Relaxed structures: P21/m ZrSe3(001) on F-43m InSb(110)

3 cells of ZrSe3(001) on 2 of InSb(110), with [1-10] along [001]; the film is strained by +0.2% and −1.6% in the plane and +0.7% along its normal. The learned potential PET-MAD placed the film on the substrate, for up to three pairs of terminations. DFT then relaxed up to 6 Å on each side of the interface, with the rest of the substrate held and the rest of the film rigid, and the same atoms of each slab alone.

The strained slab of P21/m ZrSe3(001) alone (54 Se and 18 Zr atoms), relaxed in r2SCAN+rVV10:
72
Lattice="0 6.5275 0 -9.2313 0 0 0 0 38.4" pbc="T T F"
Se -7.15 1.988 6.536
Se -0.996 4.164 6.537
Se -4.073 6.34 6.536
Se -2.727 1.733 6.568
Se -5.804 3.909 6.568
Se -8.881 6.085 6.568
Zr -4.946 1.851 8.181
Zr -8.022 4.027 8.181
Zr -1.868 6.203 8.181
Se -0.33 1.851 9.178
Se -3.407 4.027 9.178
Se -6.484 6.202 9.178
Se -3.406 0.764 10.171
Se -6.483 2.94 10.171
Se -0.329 5.116 10.171
Zr -8.022 0.763 11.167
Zr -1.868 2.939 11.167
Zr -4.945 5.115 11.167
Se -5.842 0.689 12.773
Se -0.947 0.874 12.833
Se -8.919 2.865 12.773
Se -4.024 3.05 12.833
Se -2.765 5.041 12.773
Se -7.101 5.226 12.833
Se -3.496 0.751 16.032
Se -6.574 2.927 16.032
Se -0.419 5.102 16.032
Se -7.819 0.932 16.096
Se -1.665 3.108 16.096
Se -4.742 5.284 16.096
Zr -5.64 0.86 17.704
Zr -8.717 3.036 17.704
Zr -2.563 5.212 17.704
Se -1.03 0.859 18.699
Se -4.107 3.035 18.699
Se -7.184 5.211 18.699
Se -7.18 1.949 19.695
Se -1.026 4.125 19.695
Se -4.103 6.301 19.695
Zr -2.569 1.948 20.694
Zr -5.646 4.124 20.694
Zr -8.723 6.3 20.694
Se -0.389 1.874 22.3
Se -3.466 4.05 22.3
Se -6.543 6.226 22.3
Se -4.725 2.059 22.36
Se -7.802 4.235 22.36
Se -1.648 6.411 22.36
Se -7.274 1.936 25.559
Se -2.365 2.117 25.622
Se -1.12 4.111 25.559
Se -5.443 4.292 25.622
Se -4.197 6.287 25.559
Se -8.52 6.468 25.622
Zr -0.187 2.045 27.231
Zr -3.264 4.221 27.231
Zr -6.341 6.397 27.231
Se -4.809 2.043 28.235
Se -7.886 4.219 28.235
Se -1.732 6.395 28.235
Se -7.882 0.957 29.211
Se -1.728 3.133 29.211
Se -4.805 5.309 29.211
Zr -3.273 0.956 30.226
Zr -6.35 3.131 30.226
Zr -0.195 5.307 30.226
Se -1.068 0.85 31.834
Se -4.146 3.026 31.834
Se -7.223 5.202 31.834
Se -5.456 1.085 31.881
Se -8.534 3.261 31.881
Se -2.379 5.436 31.881
